Relaxed structures from a DFT study of these cases:
- interstitial Al in Zr4Al3 (P6/mmm)
- interstitial Zr in Zr4Al3 (P6/mmm)
- Al on Zr's site in Zr4Al3 (P6/mmm)
- Zr on Al's site in Zr4Al3 (P6/mmm)
- Zr vacancy in Zr4Al3 (P6/mmm)
- Al vacancy in Zr4Al3 (P6/mmm)

They can include metastable forms and reference structures, such as a clean host or a free molecule. Learned potentials proposed many of the starting structures, and made any amorphous part.

A periodic cell (Al82Zr108), relaxed in r2SCAN:
190
Lattice="0 0 16.1512 16.3255 0 0 -8.1627 14.1383 0" pbc="T T T"
Al 8.168 0.004 -0.001
Al 4.073 2.353 0.006
Al 6.802 2.357 0.001
Al 12.29 2.367 0.017
Al -0.032 4.678 0.017
Al 5.436 4.71 0.003
Al 10.877 4.723 0.015
Al -4.107 7.113 0.05
Al -1.366 7.08 0.015
Al 4.076 7.066 -0.001
Al 6.795 7.066 0.001
Al 9.511 7.073 0.001
Al -2.718 9.438 0.001
Al 2.721 9.426 0.001
Al 8.16 9.414 0.001
Al -4.07 11.779 0.001
Al -1.354 11.786 0.001
Al 1.366 11.785 0.003
Al 4.088 11.787 0.006
Al -1.135 1.966 1.072
Zr 5.45 0.008 1.407
Zr 10.899 0.007 1.408
Zr -2.682 4.645 1.382
Zr 2.707 4.703 1.408
Zr 8.165 4.715 1.401
Zr -5.433 9.41 1.407
Zr -0.003 9.425 1.401
Zr 5.431 9.422 1.407
Zr -8.002 13.86 1.461
Zr 2.72 1.556 2.715
Zr 8.153 1.573 2.692
Zr 5.446 3.144 2.695
Zr 10.876 3.158 2.718
Zr -0.011 6.298 2.718
Zr 5.437 6.284 2.69
Zr 10.884 6.283 2.699
Zr -2.72 7.854 2.699
Zr 2.724 7.864 2.692
Zr 8.161 7.85 2.696
Zr -2.716 10.996 2.696
Zr 2.717 10.994 2.695
Zr 8.167 10.97 2.708
Zr -5.421 12.55 2.708
Zr 0.002 12.572 2.69
Zr 5.455 12.56 2.715
Zr 13.418 1.519 2.927
Zr 0.138 3.278 2.927
Zr -0.012 0.021 4.014
Zr 5.44 0 3.984
Zr -2.726 4.721 3.996
Zr 2.745 4.733 4.002
Zr 8.158 4.715 3.984
Zr -5.441 9.423 3.986
Zr 0 9.43 3.984
Zr 5.442 9.427 3.984
Zr 2.692 14.128 4.002
Al 8.153 0 5.388
Al -1.366 2.366 5.443
Al 1.382 2.356 5.443
Al 4.091 2.356 5.391
Al 6.8 2.357 5.386
Al 9.507 2.36 5.395
Al 5.448 4.716 5.387
Al 10.873 4.721 5.394
Al -4.083 7.073 5.388
Al -1.363 7.082 5.394
Al 1.366 7.085 5.395
Al 4.087 7.078 5.388
Al 6.803 7.071 5.385
Al 9.521 7.071 5.386
Al -2.721 9.428 5.386
Al 2.721 9.428 5.386
Al 8.163 9.423 5.394
Al -6.801 11.78 5.391
Al -4.08 11.78 5.394
Al -1.362 11.782 5.385
Al 1.355 11.778 5.387
Al 4.076 11.774 5.391
Al 6.806 11.777 5.39
Al -5.44 14.133 5.39
Al 5.432 14.12 5.443
Al 12.214 2.368 5.453
Al 0.005 4.744 5.453
Zr 5.443 -0.001 6.79
Zr -2.727 4.723 6.793
Zr 2.735 4.723 6.798
Zr 8.157 4.717 6.79
Zr -5.442 9.426 6.789
Zr -0.001 9.433 6.79
Zr 5.442 9.424 6.79
Zr -8.157 14.129 6.792
Zr 2.705 14.131 6.798
Zr 2.729 1.568 8.075
Zr 8.156 1.571 8.077
Zr 13.602 1.57 8.077
Zr 0.002 3.144 8.077
Zr 5.448 3.143 8.077
Zr 10.875 3.145 8.078
Zr 0.001 6.293 8.078
Zr 5.444 6.285 8.077
Zr 10.878 6.29 8.074
Zr -2.723 7.863 8.074
Zr 2.725 7.86 8.077
Zr 8.164 7.856 8.077
Zr -2.722 10.996 8.077
Zr 2.717 10.991 8.077
Zr 8.165 10.988 8.08
Zr -5.436 12.562 8.08
Zr -0.003 12.566 8.077
Zr 5.44 12.558 8.075
Zr -2.727 4.723 9.362
Zr 2.736 4.72 9.356
Zr 8.161 4.714 9.364
Zr -5.442 9.426 9.365
Zr -0.001 9.428 9.364
Zr 5.443 9.419 9.364
Zr -8.157 14.129 9.36
Zr -2.716 14.134 9.364
Zr 2.707 14.129 9.356
Al -1.355 2.347 10.711
Al 1.39 2.346 10.701
Al 12.223 2.358 10.711
Al 0.01 4.732 10.711
Al 5.436 14.107 10.701
Al 4.098 2.354 10.758
Al 6.805 2.356 10.767
Al 9.513 2.357 10.763
Al 5.452 4.713 10.765
Al 10.881 4.719 10.764
Al -4.083 7.071 10.763
Al -1.364 7.074 10.764
Al 1.365 7.078 10.763
Al 4.087 7.074 10.767
Al 6.804 7.069 10.769
Al 9.521 7.071 10.76
Al -2.722 9.428 10.76
Al 2.72 9.423 10.767
Al 8.163 9.423 10.768
Al -6.8 11.779 10.766
Al -4.08 11.781 10.768
Al -1.361 11.781 10.769
Al 1.355 11.774 10.765
Al 4.076 11.766 10.758
Al 6.804 11.769 10.759
Al -5.432 14.13 10.759
Al -0.007 14.136 10.767
Zr -2.709 4.692 12.139
Zr 2.75 4.724 12.152
Zr 8.164 4.713 12.169
Zr -5.443 9.428 12.168
Zr -0.001 9.425 12.169
Zr 5.441 9.421 12.17
Zr -8.158 14.13 12.158
Zr -2.717 14.137 12.17
Zr 2.697 14.119 12.152
Zr 13.466 1.436 13.227
Zr 0.186 3.194 13.227
Zr 2.728 1.555 13.436
Zr 10.884 3.157 13.438
Zr -0.014 6.291 13.438
Zr 10.862 6.301 13.446
Zr -2.726 7.882 13.446
Zr 5.452 12.553 13.436
Zr 8.159 1.569 13.459
Zr 5.452 3.14 13.461
Zr 5.44 6.28 13.464
Zr 2.725 7.857 13.459
Zr 8.157 7.856 13.458
Zr -2.719 11.001 13.458
Zr 2.717 10.987 13.461
Zr 8.162 10.998 13.455
Zr -5.442 12.569 13.455
Zr 0.004 12.567 13.464
Zr 10.897 0.01 14.745
Zr 2.706 4.706 14.745
Zr 8.154 4.705 14.747
Zr -2.882 4.991 14.693
Zr -5.451 9.441 14.747
Zr 0.011 9.429 14.747
Zr -0.039 0.068 14.772
Zr 5.445 9.426 14.752
Zr -2.723 14.136 14.752
Al -1.586 2.747 15.081
Al 13.636 0.035 16.136
Al 1.314 2.346 16.136
Al 9.531 2.36 16.148
Al 1.353 7.065 16.148
Al -6.777 11.738 16.104
Al 6.807 11.772 16.139
Al -5.436 14.129 16.139

A periodic cell (Al81Zr107), relaxed in r2SCAN:
188
Lattice="0 0 16.1512 16.3255 0 0 -8.1627 14.1383 0" pbc="T T T"
Al 2.761 0 0.024
Al 8.163 0 0.003
Al 13.564 0 0.024
Al -1.381 2.391 0.024
Al 1.381 2.391 0.024
Al 6.805 2.358 -0.001
Al 9.52 2.358 -0.001
Al 5.445 4.714 -0.001
Al 10.881 4.714 -0.001
Al -4.081 7.069 0.003
Al -1.36 7.072 -0.001
Al 1.36 7.072 -0.001
Al 4.081 7.069 0.003
Al 6.803 7.066 -0.001
Al 9.523 7.066 -0.001
Al -2.718 9.424 -0.001
Al 2.718 9.424 -0.001
Al -6.782 11.747 0.024
Al 6.782 11.747 0.024
Al -1.358 11.78 -0.001
Al 1.358 11.78 -0.001
Zr 5.439 0 1.397
Zr 10.886 0 1.397
Zr -2.72 4.71 1.397
Zr 2.72 4.71 1.397
Zr 8.163 4.713 1.405
Zr -5.443 9.428 1.397
Zr 0 9.426 1.405
Zr 5.443 9.428 1.397
Zr 2.751 1.588 2.673
Zr 8.163 1.571 2.692
Zr 13.575 1.588 2.673
Zr 5.44 3.141 2.69
Zr 10.886 3.141 2.69
Zr 0 3.176 2.673
Zr 0 6.281 2.69
Zr 5.442 6.284 2.692
Zr 10.884 6.284 2.692
Zr -2.721 7.855 2.692
Zr 2.721 7.855 2.692
Zr 8.163 7.857 2.69
Zr -2.723 10.998 2.69
Zr 2.723 10.998 2.69
Zr 8.163 10.962 2.673
Zr -5.412 12.55 2.673
Zr 0 12.567 2.692
Zr 5.412 12.55 2.673
Zr 0 0 3.593
Zr 5.441 0 3.984
Zr 10.885 0 3.984
Zr -2.72 4.712 3.984
Zr 2.72 4.712 3.984
Zr 8.163 4.713 3.984
Zr -5.442 9.426 3.984
Zr 0 9.426 3.984
Zr 5.442 9.426 3.984
Al 2.687 0 5.34
Al 13.638 0 5.34
Al -1.344 2.327 5.34
Al 1.344 2.327 5.34
Al -6.819 11.811 5.34
Al 6.819 11.811 5.34
Al 8.163 0 5.385
Al 4.071 2.35 5.377
Al 6.801 2.356 5.383
Al 9.525 2.356 5.383
Al 12.254 2.35 5.377
Al 0 4.701 5.377
Al 5.44 4.712 5.383
Al 10.885 4.712 5.383
Al -4.081 7.069 5.385
Al -1.36 7.068 5.383
Al 1.36 7.068 5.383
Al 4.081 7.069 5.385
Al 6.802 7.071 5.383
Al 9.523 7.071 5.383
Al -2.722 9.426 5.383
Al 2.722 9.426 5.383
Al 8.163 9.438 5.377
Al -4.092 11.788 5.377
Al -1.362 11.783 5.383
Al 1.362 11.783 5.383
Al 4.092 11.788 5.377
Zr 0 0 6.72
Zr 5.436 0 6.784
Zr 10.889 0 6.784
Zr -2.718 4.708 6.784
Zr 2.718 4.708 6.784
Zr 8.163 4.713 6.786
Zr -5.445 9.43 6.784
Zr 0 9.426 6.786
Zr 5.445 9.43 6.784
Zr 2.706 1.562 8.067
Zr 8.163 1.569 8.075
Zr 13.619 1.562 8.067
Zr 0 3.125 8.067
Zr 5.434 3.137 8.073
Zr 10.892 3.137 8.073
Zr 0 6.274 8.073
Zr 5.44 6.285 8.075
Zr 10.885 6.285 8.075
Zr -2.722 7.854 8.075
Zr 2.722 7.854 8.075
Zr 8.163 7.864 8.073
Zr -2.729 11.001 8.073
Zr 2.729 11.001 8.073
Zr 8.163 11.013 8.067
Zr -5.457 12.576 8.067
Zr 0 12.569 8.075
Zr 5.457 12.576 8.067
Zr 0 0 9.362
Zr 5.434 0 9.368
Zr 10.891 0 9.368
Zr -2.717 4.706 9.368
Zr 2.717 4.706 9.368
Zr 8.163 4.713 9.364
Zr -5.446 9.432 9.368
Zr 0 9.426 9.364
Zr 5.446 9.432 9.368
Al 2.701 0 10.788
Al 8.163 0 10.766
Al 13.624 0 10.788
Al -1.351 2.339 10.788
Al 1.351 2.339 10.788
Al 4.073 2.351 10.776
Al 6.799 2.355 10.767
Al 9.526 2.355 10.767
Al 12.253 2.351 10.776
Al 0 4.703 10.776
Al 5.439 4.711 10.767
Al 10.886 4.711 10.767
Al -4.081 7.069 10.766
Al -1.36 7.066 10.767
Al 1.36 7.066 10.767
Al 4.081 7.069 10.766
Al 6.803 7.073 10.767
Al 9.523 7.073 10.767
Al -2.724 9.428 10.767
Al 2.724 9.428 10.767
Al 8.163 9.436 10.776
Al -6.812 11.799 10.788
Al -4.09 11.787 10.776
Al -1.364 11.783 10.767
Al 1.364 11.783 10.767
Al 4.09 11.787 10.776
Al 6.812 11.799 10.788
Zr 5.436 0 12.17
Zr 10.89 0 12.17
Zr -2.718 4.707 12.17
Zr 2.718 4.707 12.17
Zr 8.163 4.713 12.165
Zr -5.445 9.431 12.17
Zr 0 9.426 12.165
Zr 5.445 9.431 12.17
Zr 0 0 12.289
Zr 2.7 1.559 13.508
Zr 8.163 1.573 13.457
Zr 13.626 1.559 13.508
Zr 0 3.117 13.508
Zr 5.438 3.14 13.461
Zr 10.887 3.14 13.461
Zr 0 6.279 13.461
Zr 5.443 6.283 13.457
Zr 10.882 6.283 13.457
Zr -2.719 7.855 13.457
Zr 2.719 7.855 13.457
Zr 8.163 7.859 13.461
Zr -2.725 10.999 13.461
Zr 2.725 10.999 13.461
Zr 8.163 11.021 13.508
Zr -5.463 12.58 13.508
Zr 0 12.566 13.457
Zr 5.463 12.58 13.508
Zr 5.451 0 14.745
Zr 10.874 0 14.745
Zr -2.726 4.721 14.745
Zr 2.726 4.721 14.745
Zr 8.163 4.713 14.746
Zr -5.437 9.417 14.745
Zr 0 9.426 14.746
Zr 5.437 9.417 14.745
Zr 0 0 15.18
Al 4.09 2.361 16.149
Al 12.236 2.361 16.149
Al 0 4.722 16.149
Al 8.163 9.416 16.149
Al -4.073 11.777 16.149
Al 4.073 11.777 16.149

A periodic cell (Al81Zr107), relaxed in r2SCAN:
188
Lattice="0 0 16.1512 16.3255 0 0 -8.1627 14.1383 0" pbc="T T T"
Al 2.717 0.007 0.002
Al 8.163 0 0.003
Al 13.609 0.007 0.002
Al 4.073 2.356 0.002
Al 6.8 2.356 0.003
Al 9.525 2.356 0.003
Al 12.252 2.356 0.002
Al 5.443 4.712 -0.001
Al 10.883 4.712 -0.001
Al -4.081 7.07 -0.001
Al -1.356 7.062 0.002
Al 1.356 7.062 0.002
Al 4.081 7.07 -0.001
Al 6.802 7.069 0.001
Al 9.523 7.069 0.001
Al -2.719 9.424 0.003
Al 2.719 9.424 0.003
Al 8.163 9.425 0.001
Al -6.801 11.781 -0.001
Al -4.082 11.784 0.003
Al -1.36 11.782 0.003
Al 1.36 11.782 0.003
Al 4.082 11.784 0.003
Al 6.801 11.781 -0.001
Zr 5.424 0.011 1.405
Zr 10.902 0.011 1.405
Zr 2.758 4.734 1.396
Zr 8.163 4.711 1.405
Zr 13.567 4.734 1.396
Zr -5.44 9.426 1.405
Zr 0 9.404 1.405
Zr 5.44 9.426 1.405
Zr 8.163 14.095 1.396
Zr 2.707 1.579 2.692
Zr 8.163 1.571 2.692
Zr 13.618 1.579 2.692
Zr 5.417 3.135 2.692
Zr 10.909 3.135 2.692
Zr 0 6.268 2.692
Zr 5.439 6.282 2.692
Zr 10.887 6.282 2.692
Zr -2.702 7.836 2.692
Zr 2.702 7.836 2.692
Zr 8.163 7.855 2.692
Zr -2.721 10.996 2.692
Zr 2.721 10.996 2.692
Zr 8.163 11 2.692
Zr -5.448 12.593 2.692
Zr 0 12.567 2.692
Zr 5.448 12.593 2.692
Zr 5.424 0.011 3.979
Zr 10.902 0.011 3.979
Zr 2.758 4.734 3.988
Zr 8.163 4.711 3.979
Zr 13.567 4.734 3.988
Zr -5.44 9.426 3.979
Zr 0 9.404 3.979
Zr 5.44 9.426 3.979
Zr 8.163 14.095 3.988
Al 2.717 0.007 5.382
Al 8.163 0 5.381
Al 13.609 0.007 5.382
Al 1.363 2.355 5.413
Al 4.073 2.356 5.382
Al 6.8 2.356 5.381
Al 9.525 2.356 5.381
Al 12.252 2.356 5.382
Al 14.963 2.355 5.413
Al 0 4.716 5.413
Al 5.443 4.712 5.385
Al 10.883 4.712 5.385
Al -4.081 7.07 5.385
Al -1.356 7.062 5.382
Al 1.356 7.062 5.382
Al 4.081 7.07 5.385
Al 6.802 7.069 5.383
Al 9.523 7.069 5.383
Al -2.719 9.424 5.381
Al 2.719 9.424 5.381
Al 8.163 9.425 5.383
Al -6.801 11.781 5.385
Al -4.082 11.784 5.381
Al -1.36 11.782 5.381
Al 1.36 11.782 5.381
Al 4.082 11.784 5.381
Al 6.801 11.781 5.385
Zr 0 0.01 6.77
Zr 5.436 0.003 6.785
Zr 10.889 0.003 6.785
Zr -2.712 4.708 6.77
Zr 2.712 4.708 6.77
Zr 8.163 4.713 6.781
Zr -5.442 9.425 6.781
Zr 0 9.419 6.785
Zr 5.442 9.425 6.781
Zr 2.726 1.568 8.086
Zr 8.163 1.568 8.074
Zr 13.599 1.568 8.086
Zr 0 3.142 8.067
Zr 5.441 3.143 8.075
Zr 10.885 3.143 8.075
Zr 0 6.29 8.086
Zr 5.442 6.284 8.076
Zr 10.883 6.284 8.076
Zr -2.722 7.853 8.075
Zr 2.722 7.853 8.075
Zr 8.163 7.855 8.077
Zr -2.719 10.998 8.074
Zr 2.719 10.998 8.074
Zr 8.163 10.996 8.076
Zr -5.444 12.567 8.075
Zr 0 12.567 8.072
Zr 5.444 12.567 8.075
Zr 0 0.002 9.364
Zr 5.444 -0.001 9.365
Zr 10.881 -0.001 9.365
Zr -2.719 4.712 9.364
Zr 2.719 4.712 9.364
Zr 8.163 4.712 9.364
Zr -5.441 9.426 9.364
Zr 0 9.428 9.365
Zr 5.441 9.426 9.364
Al 2.721 -0.001 10.767
Al 8.163 0 10.767
Al 13.605 -0.001 10.767
Al -1.36 2.357 10.767
Al 1.36 2.357 10.767
Al 4.082 2.357 10.767
Al 6.803 2.357 10.767
Al 9.523 2.357 10.767
Al 12.243 2.357 10.767
Al 0 4.712 10.767
Al 5.442 4.713 10.767
Al 10.884 4.713 10.767
Al -4.082 7.069 10.767
Al -1.362 7.069 10.767
Al 1.362 7.069 10.767
Al 4.082 7.069 10.767
Al 6.802 7.069 10.767
Al 9.524 7.069 10.767
Al -2.722 9.426 10.767
Al 2.722 9.426 10.767
Al 8.163 9.426 10.767
Al -6.802 11.782 10.767
Al -4.082 11.781 10.767
Al -1.36 11.782 10.767
Al 1.36 11.782 10.767
Al 4.082 11.781 10.767
Al 6.802 11.782 10.767
Zr 0 0.002 12.171
Zr 5.444 -0.001 12.17
Zr 10.881 -0.001 12.17
Zr -2.719 4.712 12.171
Zr 2.719 4.712 12.171
Zr 8.163 4.712 12.171
Zr -5.441 9.426 12.171
Zr 0 9.428 12.17
Zr 5.441 9.426 12.171
Zr 2.726 1.568 13.449
Zr 13.599 1.568 13.449
Zr 0 6.29 13.449
Zr 8.163 1.568 13.461
Zr 0 3.142 13.468
Zr 5.441 3.143 13.46
Zr 10.885 3.143 13.46
Zr 5.442 6.284 13.459
Zr 10.883 6.284 13.459
Zr -2.722 7.853 13.46
Zr 2.722 7.853 13.46
Zr 8.163 7.855 13.458
Zr -2.719 10.998 13.461
Zr 2.719 10.998 13.461
Zr 8.163 10.996 13.459
Zr -5.444 12.567 13.46
Zr 0 12.567 13.462
Zr 5.444 12.567 13.46
Zr 5.436 0.003 14.75
Zr 10.889 0.003 14.75
Zr 0 9.419 14.75
Zr 0 0.01 14.765
Zr -2.712 4.708 14.765
Zr 2.712 4.708 14.765
Zr 8.163 4.713 14.754
Zr -5.442 9.425 14.754
Zr 5.442 9.425 14.754
Al 1.363 2.355 16.122
Al 14.963 2.355 16.122
Al 0 4.716 16.122

A periodic cell (Al80Zr108), relaxed in r2SCAN:
188
Lattice="0 0 16.1512 16.3255 0 0 -8.1627 14.1383 0" pbc="T T T"
Al 2.733 -0.001 0
Al 8.173 0.005 0
Al 13.651 0.04 0
Al 1.302 2.336 0
Al 4.056 2.356 0
Al 6.802 2.356 0
Al 9.549 2.357 0
Al 12.303 2.377 0
Al -0.047 4.672 0
Al 5.432 4.707 0
Al 10.871 4.714 0
Al 1.347 7.048 0
Al -4.086 7.077 0
Al -1.355 7.08 0
Al 4.072 7.063 0
Al 6.796 7.065 0
Al 9.516 7.067 0
Al -2.716 9.431 0
Al 2.721 9.426 0
Al 8.158 9.42 0
Al -6.798 11.774 0
Al -4.074 11.784 0
Al -1.354 11.786 0
Al 1.37 11.788 0
Al 4.095 11.803 0
Al 6.797 11.771 0
Zr 5.45 0.001 1.4
Zr 10.9 0.009 1.396
Zr 2.705 4.703 1.396
Zr 8.155 4.711 1.4
Zr -2.751 4.765 1.396
Zr -5.442 9.426 1.401
Zr 0.005 9.432 1.4
Zr 5.437 9.419 1.4
Zr -8.132 14.086 1.396
Zr 2.708 1.57 2.684
Zr 8.164 1.572 2.69
Zr 13.591 1.563 2.7
Zr 0.013 3.149 2.7
Zr 5.441 3.14 2.69
Zr 10.896 3.143 2.684
Zr -0.007 6.273 2.684
Zr 5.438 6.281 2.691
Zr 10.885 6.283 2.69
Zr -2.721 7.853 2.69
Zr 2.719 7.855 2.69
Zr 8.159 7.853 2.692
Zr -2.717 10.998 2.692
Zr 2.723 10.996 2.69
Zr 8.163 10.998 2.69
Zr -5.443 12.568 2.69
Zr 0.004 12.57 2.691
Zr 5.449 12.578 2.684
Zr 5.444 0 3.981
Zr 10.897 0.007 3.978
Zr -2.723 4.716 3.972
Zr 2.708 4.705 3.978
Zr 8.161 4.712 3.981
Zr -5.442 9.426 3.981
Zr 0.001 9.427 3.981
Zr 5.44 9.424 3.981
Zr -8.161 14.135 3.972
Al 2.72 -0.001 5.382
Al 8.165 0.001 5.382
Al 13.607 0.001 5.385
Al -1.36 2.356 5.376
Al 1.358 2.355 5.385
Al 4.08 2.356 5.381
Al 6.802 2.356 5.382
Al 9.525 2.357 5.381
Al 12.247 2.358 5.385
Al -0.002 4.711 5.385
Al 5.44 4.712 5.382
Al 10.884 4.714 5.382
Al -4.082 7.07 5.382
Al -1.361 7.069 5.382
Al 1.359 7.068 5.381
Al 4.079 7.068 5.382
Al 6.801 7.068 5.383
Al 9.522 7.069 5.384
Al -2.721 9.426 5.384
Al 2.721 9.426 5.382
Al 8.162 9.425 5.384
Al -6.802 11.781 5.382
Al -4.081 11.782 5.384
Al -1.359 11.783 5.383
Al 1.363 11.783 5.382
Al 4.083 11.783 5.381
Al 6.803 11.782 5.382
Zr 0 0 6.782
Zr 5.442 0 6.785
Zr 10.883 0 6.785
Zr -2.721 4.713 6.782
Zr 2.721 4.713 6.785
Zr 8.163 4.712 6.785
Zr -5.442 9.426 6.786
Zr 0 9.425 6.785
Zr 5.442 9.426 6.785
Zr 2.719 1.572 8.076
Zr 8.163 1.571 8.076
Zr 13.606 1.572 8.076
Zr -0.001 3.141 8.076
Zr 5.442 3.141 8.076
Zr 10.886 3.141 8.076
Zr 0 6.281 8.076
Zr 5.44 6.282 8.076
Zr 10.884 6.282 8.076
Zr -2.72 7.853 8.076
Zr 2.72 7.855 8.076
Zr 8.161 7.854 8.076
Zr -2.72 10.997 8.076
Zr 2.721 10.996 8.076
Zr 8.162 10.998 8.076
Zr -5.442 12.569 8.076
Zr 0.002 12.569 8.076
Zr 5.442 12.57 8.076
Zr 0 0 9.369
Zr 5.442 0 9.366
Zr 10.883 0 9.366
Zr -2.721 4.713 9.369
Zr 2.721 4.713 9.366
Zr 8.163 4.712 9.366
Zr -5.442 9.426 9.365
Zr 0 9.425 9.366
Zr 5.442 9.426 9.366
Al 2.72 -0.001 10.77
Al 8.165 0.001 10.769
Al 13.607 0.001 10.766
Al -1.36 2.356 10.775
Al 1.358 2.355 10.766
Al 4.08 2.356 10.77
Al 6.802 2.356 10.769
Al 9.525 2.357 10.77
Al 12.247 2.358 10.766
Al -0.002 4.711 10.766
Al 5.44 4.712 10.769
Al 10.884 4.714 10.77
Al -4.082 7.07 10.769
Al -1.361 7.069 10.77
Al 1.359 7.068 10.77
Al 4.079 7.068 10.769
Al 6.801 7.068 10.768
Al 9.522 7.069 10.767
Al -2.721 9.426 10.767
Al 2.721 9.426 10.769
Al 8.162 9.425 10.767
Al -6.802 11.781 10.769
Al -4.081 11.782 10.767
Al -1.359 11.783 10.768
Al 1.363 11.783 10.769
Al 4.083 11.783 10.77
Al 6.803 11.782 10.77
Zr 5.444 0 12.17
Zr 10.897 0.007 12.173
Zr -2.723 4.716 12.179
Zr 2.708 4.705 12.173
Zr 8.161 4.712 12.17
Zr -5.442 9.426 12.17
Zr 0.001 9.427 12.17
Zr 5.44 9.424 12.17
Zr -8.161 14.135 12.179
Zr 2.708 1.57 13.467
Zr 8.164 1.572 13.462
Zr 13.591 1.563 13.451
Zr 0.013 3.149 13.451
Zr 5.441 3.14 13.462
Zr 10.896 3.143 13.467
Zr -0.007 6.273 13.467
Zr 5.438 6.281 13.46
Zr 10.885 6.283 13.461
Zr -2.721 7.853 13.461
Zr 2.719 7.855 13.462
Zr 8.159 7.853 13.46
Zr -2.717 10.998 13.46
Zr 2.723 10.996 13.462
Zr 8.163 10.998 13.461
Zr -5.443 12.568 13.461
Zr 0.004 12.57 13.46
Zr 5.449 12.578 13.467
Zr -5.442 9.426 14.75
Zr 5.45 0.001 14.751
Zr 10.9 0.009 14.755
Zr 2.705 4.703 14.755
Zr 8.155 4.711 14.751
Zr -2.751 4.765 14.755
Zr 0.005 9.432 14.751
Zr 5.437 9.419 14.751
Zr -8.132 14.086 14.755
